Relaxed structures from a DFT study of C2H6 adsorbed on amorphous Al2O3 with 7.2 OH per nm²

They can include metastable forms and reference structures, such as a clean host or a free molecule. Learned potentials proposed many of the starting structures, and made any amorphous part.

A slab (Al36C2H20O61), relaxed in r2SCAN+rVV10 with the first 52 atoms held:
119
Lattice="10.3634 0 0 -0.0736 10.699 0 0 0 33" pbc="T T F"
H 0.559 4.656 5
H 9.607 0.713 5.199
H 5.632 10.403 5.731
O 0.467 5.129 5.829
O 9.748 10.666 5.761
H 9.216 6.821 6.071
O 5.081 10.394 6.52
H 5.85 3.325 6.611
H 1.074 0.032 6.696
O 8.667 6.339 6.703
O 9.895 2.857 6.856
O 7.309 9.059 6.923
O 7.394 1.112 7.008
O 5.21 2.731 7.013
O 2.407 3.369 7.13
Al 9.449 4.684 7.081
Al 1.776 5.05 7.104
O 2.843 6.349 7.106
Al 8.641 10.293 7.097
O 1.708 0.529 7.281
Al 1.059 2.227 7.485
Al 5.694 1.061 7.626
O 7.882 4.029 7.639
O 9.609 8.793 7.656
Al 5.698 9.097 7.78
Al 8.473 2.212 7.85
Al 8.071 7.673 7.858
O 3.776 9.044 8.201
Al 3.864 3.176 8.336
O 0.419 4.942 8.326
O 9.387 0.712 8.424
Al 3.141 7.388 8.432
O 4.031 1.361 8.509
O 6.329 7.542 8.528
Al 2.936 10.63 8.5
O 5.972 10.427 8.972
Al 6.879 4.149 9.114
O 0.801 2.328 9.245
O 5.134 4.168 9.174
Al 10.305 8.272 9.16
O 1.593 7.613 9.329
O 9.011 7.104 9.36
O 7.605 2.534 9.503
O 2.728 4.054 9.619
Al 0.226 0.58 9.739
O 4.096 6.629 9.674
Al 0.954 4.024 9.782
O 1.936 10.629 9.955
O 7.274 5.504 10.122
Al 5.875 6.843 10.183
O 9.971 9.604 10.252
Al 4.009 4.947 10.604
Al 5.885 10.121 10.641
Al 8.893 5.933 10.701
O 10.055 4.545 10.954
Al 8.014 1.816 11.088
Al 1.987 7.269 11.082
O 9.744 1.33 11.212
O 6.371 8.449 11.193
O 4.387 10.534 11.5
O 6.889 0.551 11.576
O 2.475 5.651 11.566
O 5.234 5.971 11.621
O 0.265 7.42 11.661
Al 2.551 10.396 11.688
O 4.511 3.569 11.769
Al 10.094 9.122 11.898
O 2.73 8.535 12.064
O 7.63 3.124 12.177
O 2.308 1.425 12.326
O 8.611 5.925 12.511
O 0.875 10.226 12.535
Al 0.395 1.206 12.714
Al 3.493 2.587 12.832
Al 6.01 3.335 12.779
Al 9.672 4.357 12.81
Al 7.063 8.506 12.874
Al 5.348 0.23 13.042
O 8.814 8.615 12.962
O 0.305 2.914 13.348
Al 2.266 5.356 13.308
Al 5.128 6.141 13.325
O 5.073 1.91 13.489
O 0.546 5.51 13.534
Al 9.955 7.036 13.46
H 1.25 3.251 13.66
O 2.624 3.741 13.795
O 6.489 7.144 13.807
O 6.625 9.992 13.789
O 9.396 0.925 13.928
O 6.043 4.714 13.917
O 3.49 6.567 13.878
Al 2.846 8.333 13.936
O 3.902 9.967 13.908
Al 7.64 5.625 14.094
O 0.978 8.043 14.172
O 8.652 4.133 14.341
Al 8.046 10.651 14.663
Al 9.163 2.512 14.874
O 8.853 6.735 14.943
H 3.928 10.045 14.879
H 0.822 8.383 15.062
O 7.613 1.553 15.382
H 8.572 7.579 15.351
H 2.469 0.899 15.654
O 3.001 8.603 15.696
O 8.505 9.411 15.789
H 4.971 1.171 15.938
H 7.02 1.745 16.109
H 2.888 2.526 16.176
O 10.093 2.482 16.314
H 3.003 7.848 16.283
C 2.903 1.477 16.475
H 0.322 3.198 16.54
H 8.969 9.664 16.589
C 4.316 1.009 16.799
H 4.264 10.647 17.054
H 2.232 1.355 17.326
H 4.736 1.564 17.642

A slab (Al36C2H20O61), relaxed in r2SCAN+rVV10 with the first 52 atoms held:
119
Lattice="10.3634 0 0 -0.0736 10.699 0 0 0 33" pbc="T T F"
H 0.559 4.656 5
H 9.607 0.713 5.199
H 5.632 10.403 5.731
O 0.467 5.129 5.829
O 9.748 10.666 5.761
H 9.216 6.821 6.071
O 5.081 10.394 6.52
H 5.85 3.325 6.611
H 1.074 0.032 6.696
O 8.667 6.339 6.703
O 9.895 2.857 6.856
O 7.309 9.059 6.923
O 7.394 1.112 7.008
O 5.21 2.731 7.013
O 2.407 3.369 7.13
Al 9.449 4.684 7.081
Al 1.776 5.05 7.104
O 2.843 6.349 7.106
Al 8.641 10.293 7.097
O 1.708 0.529 7.281
Al 1.059 2.227 7.485
Al 5.694 1.061 7.626
O 7.882 4.029 7.639
O 9.609 8.793 7.656
Al 5.698 9.097 7.78
Al 8.473 2.212 7.85
Al 8.071 7.673 7.858
O 3.776 9.044 8.201
Al 3.864 3.176 8.336
O 0.419 4.942 8.326
O 9.387 0.712 8.424
Al 3.141 7.388 8.432
O 4.031 1.361 8.509
O 6.329 7.542 8.528
Al 2.936 10.63 8.5
O 5.972 10.427 8.972
Al 6.879 4.149 9.114
O 0.801 2.328 9.245
O 5.134 4.168 9.174
Al 10.305 8.272 9.16
O 1.593 7.613 9.329
O 9.011 7.104 9.36
O 7.605 2.534 9.503
O 2.728 4.054 9.619
Al 0.226 0.58 9.739
O 4.096 6.629 9.674
Al 0.954 4.024 9.782
O 1.936 10.629 9.955
O 7.274 5.504 10.122
Al 5.875 6.843 10.183
O 9.971 9.604 10.252
Al 4.009 4.947 10.604
Al 5.889 10.122 10.642
Al 8.892 5.934 10.7
O 10.054 4.547 10.952
Al 8.017 1.817 11.087
Al 1.986 7.267 11.083
O 9.745 1.327 11.214
O 6.372 8.447 11.19
O 4.389 10.532 11.499
O 6.893 0.552 11.575
O 2.475 5.649 11.569
O 5.234 5.971 11.621
O 0.264 7.421 11.663
Al 2.553 10.394 11.69
O 4.514 3.568 11.766
Al 10.093 9.124 11.898
O 2.733 8.531 12.063
O 7.635 3.125 12.178
O 2.31 1.425 12.327
O 8.61 5.927 12.51
O 0.878 10.224 12.534
Al 0.399 1.204 12.716
Al 3.494 2.589 12.831
Al 6.013 3.333 12.776
Al 9.67 4.358 12.808
Al 7.06 8.502 12.871
Al 5.339 0.23 13.044
O 8.812 8.621 12.963
O 0.303 2.916 13.334
Al 2.265 5.353 13.312
Al 5.126 6.138 13.325
O 5.074 1.911 13.49
O 0.545 5.51 13.534
Al 9.956 7.037 13.46
H 1.24 3.248 13.659
O 2.63 3.74 13.8
O 6.487 7.142 13.806
O 6.613 9.986 13.783
O 9.41 0.919 13.94
O 6.044 4.711 13.918
O 3.49 6.566 13.879
Al 2.845 8.332 13.934
O 3.875 9.986 13.902
Al 7.639 5.627 14.093
O 0.979 8.043 14.175
O 8.651 4.136 14.341
Al 8.041 10.648 14.648
Al 9.152 2.51 14.87
O 8.852 6.738 14.942
H 3.87 10.079 14.871
H 0.83 8.367 15.072
O 7.598 1.552 15.348
H 8.568 7.584 15.347
H 2.788 1.357 15.451
O 3.005 8.604 15.694
O 8.48 9.409 15.784
H 6.888 1.776 15.951
H 4.9 2.368 16.327
O 10.115 2.498 16.29
H 3.054 7.851 16.281
H 5.069 0.6 16.359
C 3.019 1.316 16.519
H 0.201 3.296 16.562
H 8.923 9.663 16.595
C 4.514 1.448 16.777
H 2.632 0.37 16.9
H 2.46 2.125 16.986
H 4.731 1.471 17.847

A slab (Al36C2H20O61), relaxed in r2SCAN+rVV10 with the first 52 atoms held:
119
Lattice="10.3634 0 0 -0.0736 10.699 0 0 0 33" pbc="T T F"
H 0.559 4.656 5
H 9.607 0.713 5.199
H 5.632 10.403 5.731
O 0.467 5.129 5.829
O 9.748 10.666 5.761
H 9.216 6.821 6.071
O 5.081 10.394 6.52
H 5.85 3.325 6.611
H 1.074 0.032 6.696
O 8.667 6.339 6.703
O 9.895 2.857 6.856
O 7.309 9.059 6.923
O 7.394 1.112 7.008
O 5.21 2.731 7.013
O 2.407 3.369 7.13
Al 9.449 4.684 7.081
Al 1.776 5.05 7.104
O 2.843 6.349 7.106
Al 8.641 10.293 7.097
O 1.708 0.529 7.281
Al 1.059 2.227 7.485
Al 5.694 1.061 7.626
O 7.882 4.029 7.639
O 9.609 8.793 7.656
Al 5.698 9.097 7.78
Al 8.473 2.212 7.85
Al 8.071 7.673 7.858
O 3.776 9.044 8.201
Al 3.864 3.176 8.336
O 0.419 4.942 8.326
O 9.387 0.712 8.424
Al 3.141 7.388 8.432
O 4.031 1.361 8.509
O 6.329 7.542 8.528
Al 2.936 10.63 8.5
O 5.972 10.427 8.972
Al 6.879 4.149 9.114
O 0.801 2.328 9.245
O 5.134 4.168 9.174
Al 10.305 8.272 9.16
O 1.593 7.613 9.329
O 9.011 7.104 9.36
O 7.605 2.534 9.503
O 2.728 4.054 9.619
Al 0.226 0.58 9.739
O 4.096 6.629 9.674
Al 0.954 4.024 9.782
O 1.936 10.629 9.955
O 7.274 5.504 10.122
Al 5.875 6.843 10.183
O 9.971 9.604 10.252
Al 4.009 4.947 10.604
Al 5.885 10.121 10.641
Al 8.893 5.933 10.701
O 10.055 4.545 10.954
Al 8.014 1.816 11.088
Al 1.987 7.268 11.082
O 9.744 1.33 11.211
O 6.371 8.449 11.193
O 4.386 10.533 11.5
O 6.888 0.551 11.576
O 2.475 5.651 11.567
O 5.234 5.971 11.621
O 0.264 7.419 11.661
Al 2.55 10.396 11.688
O 4.51 3.57 11.769
Al 10.094 9.122 11.898
O 2.73 8.534 12.064
O 7.63 3.124 12.177
O 2.307 1.425 12.327
O 8.611 5.924 12.511
O 0.875 10.226 12.535
Al 0.394 1.206 12.714
Al 3.492 2.586 12.833
Al 6.01 3.335 12.779
Al 9.672 4.357 12.81
Al 7.063 8.506 12.874
Al 5.348 0.23 13.041
O 8.814 8.615 12.962
O 0.305 2.913 13.348
Al 2.266 5.356 13.309
Al 5.128 6.141 13.325
O 5.072 1.91 13.489
O 0.546 5.51 13.534
Al 9.955 7.036 13.459
H 1.25 3.25 13.659
O 2.624 3.741 13.797
O 6.488 7.144 13.807
O 6.624 9.992 13.789
O 9.393 0.925 13.924
O 6.043 4.714 13.918
O 3.49 6.567 13.878
Al 2.846 8.333 13.935
O 3.9 9.968 13.908
Al 7.64 5.625 14.094
O 0.978 8.042 14.171
O 8.651 4.131 14.341
Al 8.046 10.651 14.662
Al 9.164 2.511 14.874
O 8.853 6.735 14.942
H 3.927 10.047 14.878
H 0.826 8.375 15.064
H 8.571 7.58 15.35
O 7.616 1.552 15.385
H 2.486 0.932 15.629
O 2.998 8.602 15.696
O 8.5 9.409 15.789
H 4.987 1.188 15.948
H 7.02 1.745 16.11
H 2.905 2.541 16.204
O 10.097 2.474 16.312
H 3.004 7.848 16.284
C 2.913 1.483 16.472
H 0.362 3.164 16.516
H 8.962 9.66 16.589
C 4.322 1.004 16.797
H 4.266 10.635 17.022
H 2.232 1.337 17.311
H 4.732 1.533 17.661

A slab (Al36C2H20O61), relaxed in r2SCAN+rVV10 with the first 52 atoms held:
119
Lattice="10.3634 0 0 -0.0736 10.699 0 0 0 33" pbc="T T F"
H 0.559 4.656 5
H 9.607 0.713 5.199
H 5.632 10.403 5.731
O 0.467 5.129 5.829
O 9.748 10.666 5.761
H 9.216 6.821 6.071
O 5.081 10.394 6.52
H 5.85 3.325 6.611
H 1.074 0.032 6.696
O 8.667 6.339 6.703
O 9.895 2.857 6.856
O 7.309 9.059 6.923
O 7.394 1.112 7.008
O 5.21 2.731 7.013
O 2.407 3.369 7.13
Al 9.449 4.684 7.081
Al 1.776 5.05 7.104
O 2.843 6.349 7.106
Al 8.641 10.293 7.097
O 1.708 0.529 7.281
Al 1.059 2.227 7.485
Al 5.694 1.061 7.626
O 7.882 4.029 7.639
O 9.609 8.793 7.656
Al 5.698 9.097 7.78
Al 8.473 2.212 7.85
Al 8.071 7.673 7.858
O 3.776 9.044 8.201
Al 3.864 3.176 8.336
O 0.419 4.942 8.326
O 9.387 0.712 8.424
Al 3.141 7.388 8.432
O 4.031 1.361 8.509
O 6.329 7.542 8.528
Al 2.936 10.63 8.5
O 5.972 10.427 8.972
Al 6.879 4.149 9.114
O 0.801 2.328 9.245
O 5.134 4.168 9.174
Al 10.305 8.272 9.16
O 1.593 7.613 9.329
O 9.011 7.104 9.36
O 7.605 2.534 9.503
O 2.728 4.054 9.619
Al 0.226 0.58 9.739
O 4.096 6.629 9.674
Al 0.954 4.024 9.782
O 1.936 10.629 9.955
O 7.274 5.504 10.122
Al 5.875 6.843 10.183
O 9.971 9.604 10.252
Al 4.009 4.947 10.604
Al 5.889 10.121 10.642
Al 8.892 5.934 10.7
O 10.054 4.547 10.952
Al 8.017 1.817 11.087
Al 1.986 7.266 11.083
O 9.745 1.327 11.214
O 6.372 8.447 11.19
O 4.389 10.531 11.498
O 6.893 0.551 11.574
O 2.475 5.649 11.569
O 5.235 5.971 11.621
O 0.264 7.422 11.664
Al 2.552 10.394 11.69
O 4.513 3.568 11.766
Al 10.092 9.124 11.898
O 2.732 8.531 12.063
O 7.634 3.124 12.178
O 2.309 1.425 12.327
O 8.611 5.927 12.51
O 0.877 10.224 12.534
Al 0.399 1.204 12.717
Al 3.493 2.589 12.83
Al 6.012 3.333 12.776
Al 9.671 4.359 12.808
Al 7.06 8.502 12.871
Al 5.338 0.23 13.044
O 8.811 8.621 12.963
O 0.303 2.916 13.335
Al 2.266 5.353 13.312
Al 5.126 6.137 13.325
O 5.073 1.911 13.489
O 0.546 5.511 13.535
Al 9.957 7.038 13.461
H 1.24 3.248 13.66
O 2.63 3.74 13.8
O 6.487 7.142 13.806
O 6.612 9.986 13.782
O 9.409 0.919 13.941
O 6.043 4.711 13.918
O 3.49 6.566 13.879
Al 2.845 8.332 13.934
O 3.873 9.986 13.901
Al 7.639 5.627 14.092
O 0.98 8.043 14.175
O 8.651 4.136 14.341
Al 8.039 10.648 14.648
Al 9.15 2.51 14.87
O 8.852 6.738 14.942
H 3.867 10.081 14.87
H 0.832 8.365 15.074
O 7.595 1.553 15.345
H 8.568 7.584 15.347
H 2.765 1.345 15.444
O 3.006 8.602 15.694
O 8.479 9.409 15.784
H 6.883 1.777 15.947
H 5.052 0.6 16.347
H 4.869 2.366 16.321
O 10.111 2.497 16.291
H 3.061 7.847 16.279
C 2.996 1.299 16.511
H 0.189 3.298 16.57
H 8.925 9.664 16.593
C 4.491 1.442 16.768
H 2.619 0.347 16.885
H 2.43 2.1 16.984
H 4.707 1.463 17.838
